Relaxed structures from a DFT study of C2H6 adsorbed on Si(100)-(2×1), with one F on each dimer atom

They can include metastable forms and reference structures, such as a clean host or a free molecule. Learned potentials proposed many of the starting structures, and made any amorphous part.

A slab (C2F8H22Si56), relaxed in r2SCAN+rVV10 with the first 32 atoms held:
88
Lattice="10.8715 0 0 0 10.8715 0 0 0 31" pbc="T T F"
H 0.805 0.805 5.004
H 6.24 0.804 5
H 1.912 1.912 5.004
H 7.35 1.914 5
H 3.523 3.523 5.004
H 8.957 3.522 5
H 4.63 4.63 5.004
H 10.068 4.632 5
H 0.804 6.24 5
H 6.241 6.241 5.004
H 7.348 7.348 5.004
H 1.914 7.35 5
H 3.522 8.957 5
H 8.959 8.959 5.004
H 4.632 10.068 5
H 10.066 10.066 5.004
Si 0 0 5.927
Si 5.436 0 5.927
Si 2.718 2.718 5.927
Si 8.154 2.718 5.927
Si 0 5.436 5.927
Si 5.436 5.436 5.927
Si 2.718 8.154 5.927
Si 8.154 8.154 5.927
Si 4.077 1.359 7.286
Si 9.513 1.359 7.286
Si 1.359 4.077 7.286
Si 6.795 4.077 7.286
Si 4.077 6.795 7.286
Si 9.513 6.795 7.286
Si 1.359 9.513 7.286
Si 6.795 9.513 7.286
Si 8.134 0.018 8.643
Si 5.456 2.696 8.642
Si 10.852 2.739 8.642
Si 8.174 5.418 8.643
Si 2.696 5.456 8.642
Si 0.018 8.134 8.643
Si 5.418 8.174 8.643
Si 2.74 10.851 8.642
Si 1.361 1.36 9.926
Si 4.074 4.074 9.925
Si 6.797 6.798 9.933
Si 9.51 9.51 9.933
Si 6.795 1.356 10.07
Si 9.513 4.079 10.069
Si 1.357 6.794 10.069
Si 4.08 9.513 10.07
Si 0.004 0 11.249
Si 5.435 5.432 11.247
Si 2.718 2.717 11.258
Si 8.152 8.155 11.271
Si 8.155 2.717 11.456
Si 10.869 5.439 11.466
Si 2.719 8.153 11.457
Si 5.44 10.867 11.468
Si 9.574 1.302 12.716
Si 4.022 1.414 12.728
Si 1.415 4.022 12.728
Si 6.737 4.132 12.717
Si 4.135 6.734 12.715
Si 9.456 6.853 12.743
Si 1.304 9.57 12.72
Si 6.852 9.457 12.751
Si 2.216 0.501 13.928
Si 0.503 2.214 13.927
Si 4.936 3.221 13.927
Si 3.224 4.934 13.926
Si 7.647 5.927 13.936
Si 5.928 7.643 13.939
Si 10.38 8.661 13.939
Si 8.666 10.38 13.94
F 2.602 0.11 15.432
F 0.109 2.6 15.43
F 5.328 2.835 15.432
F 2.839 5.328 15.431
F 8.045 5.477 15.421
F 5.463 8.023 15.424
F 10.821 8.269 15.428
F 8.288 10.841 15.426
H 8.19 7.997 16.251
H 7.258 9.139 17.223
C 7.978 8.322 17.277
H 6.522 6.771 17.7
H 8.911 8.722 17.678
C 7.452 7.165 18.112
H 8.17 6.345 18.155
H 7.248 7.484 19.135

A slab (C2F8H22Si56), relaxed in r2SCAN+rVV10 with the first 32 atoms held:
88
Lattice="10.8715 0 0 0 10.8715 0 0 0 31" pbc="T T F"
H 0.805 0.805 5.004
H 6.24 0.804 5
H 1.912 1.912 5.004
H 7.35 1.914 5
H 3.523 3.523 5.004
H 8.957 3.522 5
H 4.63 4.63 5.004
H 10.068 4.632 5
H 0.804 6.24 5
H 6.241 6.241 5.004
H 7.348 7.348 5.004
H 1.914 7.35 5
H 3.522 8.957 5
H 8.959 8.959 5.004
H 4.632 10.068 5
H 10.066 10.066 5.004
Si 0 0 5.927
Si 5.436 0 5.927
Si 2.718 2.718 5.927
Si 8.154 2.718 5.927
Si 0 5.436 5.927
Si 5.436 5.436 5.927
Si 2.718 8.154 5.927
Si 8.154 8.154 5.927
Si 4.077 1.359 7.286
Si 9.513 1.359 7.286
Si 1.359 4.077 7.286
Si 6.795 4.077 7.286
Si 4.077 6.795 7.286
Si 9.513 6.795 7.286
Si 1.359 9.513 7.286
Si 6.795 9.513 7.286
Si 8.134 0.019 8.644
Si 5.456 2.696 8.642
Si 10.852 2.74 8.642
Si 8.174 5.418 8.643
Si 2.696 5.456 8.643
Si 0.018 8.134 8.643
Si 5.418 8.174 8.643
Si 2.74 10.852 8.642
Si 1.361 1.361 9.926
Si 4.075 4.074 9.926
Si 6.797 6.798 9.932
Si 9.51 9.511 9.933
Si 6.794 1.357 10.071
Si 9.513 4.08 10.069
Si 1.356 6.795 10.07
Si 4.08 9.513 10.069
Si 0.003 0.002 11.249
Si 5.435 5.433 11.248
Si 2.718 2.718 11.258
Si 8.152 8.155 11.269
Si 8.153 2.719 11.457
Si 10.867 5.439 11.467
Si 2.719 8.154 11.456
Si 5.44 10.868 11.468
Si 9.572 1.304 12.717
Si 4.021 1.414 12.728
Si 1.413 4.022 12.728
Si 6.736 4.136 12.72
Si 4.134 6.735 12.715
Si 9.452 6.853 12.744
Si 6.852 9.455 12.748
Si 1.304 9.572 12.718
Si 2.214 0.502 13.928
Si 0.502 2.214 13.927
Si 4.934 3.222 13.926
Si 3.222 4.935 13.926
Si 7.645 5.929 13.945
Si 5.924 7.647 13.942
Si 10.379 8.663 13.934
Si 8.665 10.381 13.938
F 2.599 0.11 15.433
F 0.109 2.599 15.432
F 5.325 2.838 15.432
F 2.837 5.328 15.431
F 8.049 5.466 15.424
F 5.447 8.046 15.417
F 10.82 8.273 15.423
F 8.289 10.831 15.429
H 8.218 8.134 16.146
C 7.933 8.127 17.206
H 7.224 7.31 17.341
H 7.408 9.063 17.401
H 9.685 7.033 17.869
H 9.863 8.782 17.955
C 9.157 7.962 18.091
H 8.872 7.938 19.144
